Relaxed surfaces of W3S8Ba2 (P321)

Miller indices refer to the conventional cell with roughly a = 5.5 Å, c = 11.9 Å. A slab's termination, or an adsorbate's site, needn't be the most stable one. Unless it was free, the lattice is the bulk crystal's, which may come from another functional.

A (21-32) slab (14 Ba, 56 S and 21 W atoms), relaxed in r2SCAN+rVV10 with the first 33 atoms held:
91
Lattice="14.4018 0 0 -4.1148 12.9415 0 0 0 27.6571" pbc="T T F"
W -1.029 10.488 11.76
Ba 11.316 2.354 11.901
S 6.857 8.809 11.899
S 3.769 12.004 12.193
W 2.057 10.312 12.327
S 0 2.281 12.498
S 9.943 8.647 12.466
S 11.316 5.264 12.735
S 6.86 11.84 12.763
W 5.144 10.174 12.906
S -1.369 8.483 13.039
Ba 0 5.191 13.332
S 9.944 11.675 13.338
W 8.23 9.998 13.473
Ba 6.172 1.863 13.614
S 1.713 8.319 13.612
S -1.374 11.513 13.906
W -3.086 9.821 14.04
S 9.258 1.79 14.211
S 4.799 8.156 14.179
S 6.172 4.773 14.448
S 1.717 11.35 14.476
W 0 9.684 14.618
S 7.889 7.992 14.752
Ba 9.258 4.7 15.044
S 4.801 11.185 15.051
W 3.086 9.507 15.186
Ba 1.029 1.373 15.327
S 10.972 7.828 15.325
S 7.884 11.022 15.618
W 6.172 9.331 15.753
S 4.115 1.3 15.924
S -0.344 7.666 15.892
S -3.211 11.855 6.781
S -0.415 9.931 7.851
S 2.771 9.96 8.32
W 9.789 11.399 8.446
Ba 1.319 7.305 8.478
S -0.449 12.931 8.646
Ba 7.221 3.102 9.04
S 5.846 9.76 8.965
W -2.213 11.232 8.979
S 2.731 12.819 9.201
S 10.138 3.451 9.341
W 0.98 11.186 9.378
S 8.935 9.486 9.473
S 7.077 5.986 9.742
S 5.832 12.693 9.872
W 4.122 11.064 9.995
Ba 9.992 6.235 10.186
S -2.421 9.24 10.188
S 8.949 12.516 10.312
Ba 2.103 2.525 10.375
W 7.168 10.811 10.571
S 1.834 5.555 10.703
S 0.689 9.206 10.736
S 4.959 2.844 11.05
S -2.421 12.324 11.048
W 10.281 10.644 11.2
S 3.78 9.029 11.274
S 0.692 12.15 11.561
Ba 4.913 5.764 11.781
S 12.397 2.57 15.887
S 1.518 4.301 15.898
S -3.434 10.866 16.21
W 9.265 9.196 16.356
S 2.835 7.439 16.484
Ba 10.211 0.715 16.738
Ba 4.464 4.226 16.758
S -0.318 10.586 16.837
S 5.991 7.31 17.04
W -2.175 8.986 16.963
S 7.586 2.387 17.254
S 2.817 10.487 17.375
S 13.141 1.497 17.569
W 1.2 8.782 17.557
Ba -0.647 4.444 17.782
S 5.809 10.466 17.938
W 4.258 8.693 17.968
Ba 5.491 0.277 18.196
S 11.712 6.861 18.227
S 8.785 10.274 18.483
W 7.141 8.609 18.596
W 9.876 8.242 18.786
S 6.493 3.008 18.936
S 0.889 6.768 19.106
W -0.75 8.343 19.224
S -2.716 9.755 19.278
S 0.687 9.96 19.81
S 8.299 7.11 20.018
S 5.032 8.255 20.034

A (12-32) slab (14 Ba, 56 S and 21 W atoms), relaxed in r2SCAN+rVV10 with the first 33 atoms held:
91
Lattice="14.4018 0 0 4.1148 12.9415 0 0 0 27.6546" pbc="T T F"
W 2.057 1.622 11.765
S 9.944 3.315 11.901
Ba 14.402 9.77 11.902
S 6.857 0.121 12.197
Ba 11.316 6.606 12.191
W 5.144 1.812 12.328
S 13.028 3.477 12.468
S 14.402 6.86 12.736
S 9.943 0.283 12.764
W 8.23 1.962 12.903
S 1.717 3.641 13.039
S 6.172 10.007 13.07
S 13.033 0.447 13.337
W 11.316 2.113 13.478
S 4.801 3.805 13.614
Ba 9.258 10.261 13.615
S 1.713 0.612 13.91
Ba 6.172 7.097 13.904
W 14.402 2.303 14.041
S 7.884 3.968 14.181
S 9.258 7.351 14.449
S 4.799 0.774 14.477
W 3.086 2.453 14.616
S 10.975 4.131 14.752
S 15.431 10.497 14.783
S 7.889 0.938 15.05
W 6.172 2.604 15.191
S 14.059 4.296 15.327
Ba 4.115 10.751 15.328
S 10.972 1.102 15.623
Ba 15.431 7.587 15.617
W 9.258 2.793 15.754
S 2.741 4.458 15.894
S 14.276 0.211 6.811
S 2.641 2.129 7.867
S 5.816 2.292 8.38
W 12.866 0.667 8.464
S 6.746 12.085 8.709
Ba 10.92 9.51 8.792
S 8.26 8.134 8.854
W 0.874 0.837 8.994
S 8.894 2.451 8.978
Ba 7.07 5.246 9.036
S 9.9 12.331 9.137
S 9.739 6.696 9.298
W 4.023 0.99 9.375
S 12.023 2.607 9.463
S 13.043 12.439 9.754
W 7.172 1.127 9.978
S 16.688 8.972 10.018
S 15.06 2.853 10.177
Ba 5.306 9.438 10.269
S 16.144 12.528 10.348
W 10.249 1.291 10.569
S 3.768 2.956 10.729
Ba 2.237 6.14 10.797
S 5.245 6.444 11.014
S 4.77 12.714 11.076
W 13.357 1.479 11.203
S 6.857 3.105 11.326
S 11.42 9.481 11.601
S 7.895 12.921 11.553
S 4.062 7.795 15.954
S 14.056 1.304 16.247
W 12.341 2.966 16.356
S 10.302 10.928 16.42
S 5.857 4.607 16.613
S 2.699 1.49 16.777
Ba 13.299 11.195 16.771
W 15.399 3.175 16.937
S 8.932 4.816 16.991
Ba 10.37 7.961 17.214
S 5.821 1.642 17.423
W 4.085 3.287 17.552
S 13.348 8.391 17.629
S 8.938 1.61 17.85
S 11.929 4.961 17.852
W 7.385 3.371 18.011
S 15.08 5.267 18.131
S 5.183 11.065 18.088
Ba 8.064 11.576 18.395
W 10.122 3.507 18.538
S 12.051 1.961 18.583
Ba 5.163 8.162 18.697
W 13.592 3.712 19.037
S 8.047 8.64 18.985
S 3.679 5.105 19.086
W 1.831 3.692 19.501
S 3.34 2.016 19.621
S 8.401 3.945 20.066
S 14.57 3.301 21.089

A (01-13) slab (8 Ba, 32 S and 12 W atoms), relaxed in r2SCAN+rVV10 with the first 18 atoms held:
52
Lattice="5.4434 0 0 -2.7217 18.8358 0 0 0 28.3811" pbc="T T F"
Ba 2.722 11.039 11.981
S 4.534 2.219 12.487
W 0 0 12.634
S 1.813 16.617 12.78
Ba 0 7.797 13.286
S 1.817 3.4 13.526
W 2.722 1.171 13.682
S -0.908 17.793 13.815
S 2.722 13.336 14.127
S 2.722 9.039 14.254
S 4.535 4.582 14.566
W 0 2.369 14.699
S 4.539 0.139 14.855
Ba 0 14.578 15.095
S 1.813 5.759 15.601
W 2.722 3.539 15.747
S 1.813 1.32 15.894
Ba 2.722 11.337 16.4
S 1.995 12.74 7.114
S 2.755 6.687 8.319
S 1.814 16.16 8.304
W 2.752 14.031 8.636
Ba 0.033 7.809 8.901
S -0.699 13.082 9.121
S -0.926 17.409 9.34
W -0.021 15.23 9.625
Ba 2.755 4.616 10.354
S 1.828 18.623 10.402
W 2.735 16.391 10.577
S 1.803 14.083 10.739
S 0.034 5.636 11.147
S 0.003 9.932 11.098
S 1.823 1.017 11.442
W -0.01 17.624 11.578
S -0.898 15.379 11.795
S -0.898 6.996 16.586
W -0.01 4.751 16.803
S 4.544 2.523 16.939
S 0.034 16.739 17.234
S 0.003 12.443 17.283
S 1.803 8.292 17.642
W 2.735 5.984 17.804
S 1.828 3.752 17.979
Ba 2.755 17.759 18.027
W -0.021 7.145 18.756
S 4.518 4.967 19.041
S -0.699 9.293 19.26
Ba 0.033 14.567 19.48
W 2.752 8.345 19.745
S 1.814 6.215 20.078
S 2.755 15.688 20.062
S 1.995 9.636 21.267

A (12-31) slab (14 Ba, 56 S and 21 W atoms), relaxed in r2SCAN+rVV10 with the first 34 atoms held:
91
Lattice="14.4018 0 0 -5.1435 12.5681 0 0 0 27.9225" pbc="T T F"
W 10.287 0.687 11.788
S 2.057 8.451 11.876
S -4.459 11.681 12.011
S 3.769 2.318 12.153
Ba 2.057 5.455 12.305
W 13.373 0.758 12.378
Ba 5.144 8.629 12.45
S -1.369 11.766 12.601
S 6.86 2.402 12.741
S 5.144 5.632 12.879
W 2.057 0.829 12.967
S 1.713 11.851 13.191
S 9.944 2.487 13.333
W 5.144 0.94 13.551
S -3.086 8.704 13.639
S 4.799 11.934 13.775
S 13.028 2.57 13.917
W 8.23 1.01 14.141
Ba 11.316 5.708 14.069
Ba 0 8.881 14.214
S 7.889 12.019 14.365
S 1.717 2.654 14.504
S 0 5.885 14.643
W 11.316 1.081 14.731
S -3.43 12.103 14.955
S 4.801 2.739 15.096
W 0 1.192 15.315
S 6.172 8.957 15.403
S -0.344 12.187 15.538
S 7.884 2.823 15.68
Ba 6.172 5.96 15.832
W 3.086 1.263 15.905
Ba 9.258 9.134 15.978
S 2.746 12.271 16.128
S 2.958 12.49 6.662
S 10.886 1.71 7.976
W 6.714 0.241 8.359
S 5.736 11.211 8.414
S -0.372 1.726 8.514
W 9.123 0.28 8.932
S 8.914 11.278 8.946
Ba 12.266 4.511 8.975
Ba 1.797 8.646 9.049
S 2.734 1.814 9.133
S -0.912 7.4 9.096
W 12.282 0.287 9.341
S 0.547 5.895 9.377
S -2.407 11.35 9.57
S 5.858 1.989 9.666
W 0.996 0.376 9.952
S 0.704 11.468 10.071
S 8.903 2.101 10.39
S 7.387 8.065 10.535
W 4.06 0.511 10.563
Ba 10.379 8.557 10.761
S 3.751 11.494 10.832
S 12.011 2.083 10.943
Ba 7.4 5.191 10.895
S 10.415 5.473 11.093
W 7.198 0.593 11.214
S 6.86 11.616 11.38
S 0.686 2.198 11.524
S 9.206 6.103 16.217
S 10.997 2.849 16.406
W 6.166 1.34 16.53
S 5.828 12.412 16.791
S -0.288 2.985 16.934
S 1.204 9.138 17.033
W 9.134 1.445 17.184
S 8.983 12.408 17.341
S 2.708 3.112 17.391
Ba 1.197 6.09 17.448
Ba 4.17 9.374 17.593
W 12.513 1.486 17.799
S -2.398 12.459 17.859
S 5.653 3.333 18.06
S 4.202 6.384 18.057
W 1.15 1.558 18.234
S 0.487 12.498 18.513
S 10.502 9.158 18.672
W 4.063 1.701 18.757
Ba 10.515 6.194 18.928
S 8.707 3.195 19.085
Ba -1.021 9.452 19.102
W 6.809 1.749 19.244
S 8.622 0.147 19.321
S -0.992 6.59 19.406
W 10.605 1.648 19.506
S 12.14 3.291 19.557
S 6.857 12.515 19.871
S 2.179 1.881 20.3

A (12-31) slab (14 Ba, 56 S and 21 W atoms), relaxed in r2SCAN+rVV10 with the first 34 atoms held:
91
Lattice="14.4018 0 0 -5.1435 12.5681 0 0 0 27.9225" pbc="T T F"
W 10.287 0.687 11.788
S 2.057 8.451 11.876
S -4.459 11.681 12.011
S 3.769 2.318 12.153
Ba 2.057 5.455 12.305
W 13.373 0.758 12.378
Ba 5.144 8.629 12.45
S -1.369 11.766 12.601
S 6.86 2.402 12.741
S 5.144 5.632 12.879
W 2.057 0.829 12.967
S 1.713 11.851 13.191
S 9.944 2.487 13.333
W 5.144 0.94 13.551
S -3.086 8.704 13.639
S 4.799 11.934 13.775
S 13.028 2.57 13.917
W 8.23 1.01 14.141
Ba 11.316 5.708 14.069
Ba 0 8.881 14.214
S 7.889 12.019 14.365
S 1.717 2.654 14.504
S 0 5.885 14.643
W 11.316 1.081 14.731
S -3.43 12.103 14.955
S 4.801 2.739 15.096
W 0 1.192 15.315
S 6.172 8.957 15.403
S -0.344 12.187 15.538
S 7.884 2.823 15.68
Ba 6.172 5.96 15.832
W 3.086 1.263 15.905
Ba 9.258 9.134 15.978
S 2.746 12.271 16.128
S 2.957 12.495 6.662
S 10.889 1.709 7.975
W 6.712 0.24 8.361
S 5.735 11.212 8.413
S -0.37 1.722 8.509
W 9.122 0.281 8.93
S 8.915 11.276 8.943
Ba 12.283 4.501 8.975
Ba 1.829 8.674 9.049
S 2.734 1.81 9.13
S -0.878 7.393 9.067
W 12.286 0.289 9.342
S 0.58 5.899 9.347
S -2.405 11.35 9.564
S 5.857 1.989 9.669
W 1.001 0.372 9.951
S 0.703 11.468 10.075
S 8.904 2.101 10.388
S 7.391 8.059 10.534
W 4.068 0.511 10.566
Ba 10.376 8.577 10.759
S 3.752 11.494 10.831
S 12.012 2.083 10.943
Ba 7.409 5.179 10.903
S 10.428 5.49 11.084
W 7.2 0.594 11.214
S 6.86 11.616 11.38
S 0.687 2.196 11.522
S 9.206 6.108 16.229
S 10.991 2.861 16.384
W 6.189 1.327 16.548
S 5.811 12.405 16.773
S -0.314 2.966 16.935
S 1.153 9.126 17.046
W 9.161 1.464 17.179
S 8.964 12.425 17.348
S 2.693 3.128 17.367
Ba 1.146 6.088 17.471
Ba 4.124 9.373 17.562
W 12.453 1.483 17.798
S -2.413 12.465 17.852
S 4.157 6.402 18.024
S 5.653 3.341 18.064
W 1.151 1.567 18.225
W 4.029 1.717 18.74
S 10.445 9.184 18.705
S 0.43 12.475 18.651
Ba 10.42 6.224 18.968
Ba -1.072 9.46 19.1
S 8.693 0.127 19.236
W 6.855 1.749 19.172
S 8.68 3.2 19.328
S 12.092 3.369 19.441
S -1.072 6.575 19.433
W 10.588 1.726 19.604
S 12.05 0.049 19.891
S 2.189 1.928 20.292

A (10-11) slab (12 Ba, 48 S and 18 W atoms), relaxed in r2SCAN+rVV10 with the first 30 atoms held:
78
Lattice="5.4434 0 0 0 26.6087 0 0 0 29.0248" pbc="T T F"
W 0 10.533 12.308
W 2.722 23.838 12.308
Ba 0 2.131 12.485
Ba 2.722 15.435 12.485
S 1.817 11.994 12.861
S 4.539 25.299 12.861
S 4.535 8.491 13.212
S 1.814 21.795 13.212
S 0 4.961 13.558
S 2.722 18.266 13.558
W 2.722 9.964 13.773
W 0 23.268 13.773
S 2.722 1.662 13.988
S 0 14.966 13.988
S 4.535 11.436 14.334
S 1.814 24.741 14.334
S 1.817 7.933 14.685
S 4.539 21.237 14.685
Ba 2.722 4.492 15.061
Ba 0 17.797 15.061
W 0 9.394 15.237
W 2.722 22.699 15.237
S 1.813 10.881 15.799
S 4.534 24.186 15.799
S 4.534 7.376 16.155
S 1.813 20.68 16.155
W 2.722 8.863 16.717
W 0 22.167 16.717
Ba 2.722 0.46 16.893
Ba 0 13.765 16.893
S 2.243 26.021 7.159
S 4.706 12.765 7.624
W 0.341 25.519 8.269
Ba 2.863 3.609 8.489
Ba 0.476 16.144 8.622
S 4.531 23.605 8.638
S 1.832 10.41 8.706
W 0.105 11.794 9.347
S 2.846 6.309 9.444
S 0.264 19.04 9.418
W 2.5 25.019 9.388
S 0.153 3.226 9.63
S 3.218 16.463 9.709
S 4.505 26.535 9.906
S 1.797 13.26 9.976
S 4.536 9.742 10.171
S 1.811 22.936 10.2
Ba 2.972 19.359 10.69
Ba 0.117 6.236 10.757
W 2.682 11.129 10.816
W 5.431 24.393 10.845
S 4.52 12.579 11.372
S 1.796 25.913 11.417
S 1.825 9.079 11.714
S 4.537 22.365 11.727
S 4.531 10.338 17.259
S 1.812 23.632 17.27
S 1.8 6.796 17.673
S 4.534 20.135 17.704
S 2.722 3.376 17.926
S 5.404 16.628 17.88
S 5.441 0.259 18.184
W 5.433 8.33 18.164
S 2.717 13.595 18.227
W 2.696 21.606 18.189
S 1.799 9.829 18.77
S 4.533 23.025 18.805
Ba 0.007 2.981 19.128
Ba 2.692 16.402 19.116
S 1.83 19.556 19.145
S 4.521 6.254 19.247
W 2.497 7.788 19.662
W 0.141 21.031 19.695
S 4.52 9.26 20.32
S 1.83 22.48 20.263
W 0.344 7.396 20.821
S 4.665 20.312 21.478
S 2.234 6.954 21.959

A (10-11) slab (12 Ba, 48 S and 18 W atoms), relaxed in r2SCAN+rVV10 with the first 30 atoms held:
78
Lattice="5.4434 0 0 0 26.6087 0 0 0 29.0248" pbc="T T F"
W 0 10.533 12.308
W 2.722 23.838 12.308
Ba 0 2.131 12.485
Ba 2.722 15.435 12.485
S 1.817 11.994 12.861
S 4.539 25.299 12.861
S 4.535 8.491 13.212
S 1.814 21.795 13.212
S 0 4.961 13.558
S 2.722 18.266 13.558
W 2.722 9.964 13.773
W 0 23.268 13.773
S 2.722 1.662 13.988
S 0 14.966 13.988
S 4.535 11.436 14.334
S 1.814 24.741 14.334
S 1.817 7.933 14.685
S 4.539 21.237 14.685
Ba 2.722 4.492 15.061
Ba 0 17.797 15.061
W 0 9.394 15.237
W 2.722 22.699 15.237
S 1.813 10.881 15.799
S 4.534 24.186 15.799
S 4.534 7.376 16.155
S 1.813 20.68 16.155
W 2.722 8.863 16.717
W 0 22.167 16.717
Ba 2.722 0.46 16.893
Ba 0 13.765 16.893
S 2.244 26.016 7.157
S 4.694 12.708 7.619
W 0.342 25.515 8.268
Ba 2.865 3.6 8.491
Ba 0.401 16.347 8.594
S 4.532 23.602 8.64
S 1.827 10.372 8.712
W 0.119 11.781 9.347
S 0.311 19.222 9.374
W 2.5 25.019 9.389
S 2.847 6.301 9.45
S 0.156 3.233 9.633
S 3.141 16.48 9.711
S 4.506 26.534 9.904
S 1.799 13.248 9.963
S 4.534 9.734 10.176
S 1.811 22.935 10.2
Ba 3.017 19.383 10.69
Ba 0.119 6.235 10.76
W 2.68 11.121 10.817
W 5.432 24.393 10.845
S 4.518 12.576 11.364
S 1.797 25.914 11.417
S 1.823 9.076 11.718
S 4.538 22.366 11.727
S 4.531 10.338 17.259
S 1.812 23.632 17.271
S 1.8 6.796 17.674
S 4.534 20.136 17.705
S 2.723 3.376 17.926
S 5.41 16.628 17.882
S 5.442 0.271 18.184
W 5.433 8.331 18.164
S 2.717 13.597 18.226
W 2.694 21.605 18.189
S 1.799 9.83 18.77
S 4.531 23.026 18.804
Ba 0.008 2.989 19.13
Ba 2.697 16.405 19.114
S 1.829 19.557 19.149
S 4.521 6.256 19.248
W 2.497 7.79 19.662
W 0.141 21.033 19.696
S 4.52 9.261 20.319
S 1.828 22.482 20.265
W 0.344 7.397 20.821
S 4.657 20.319 21.477
S 2.234 6.956 21.959
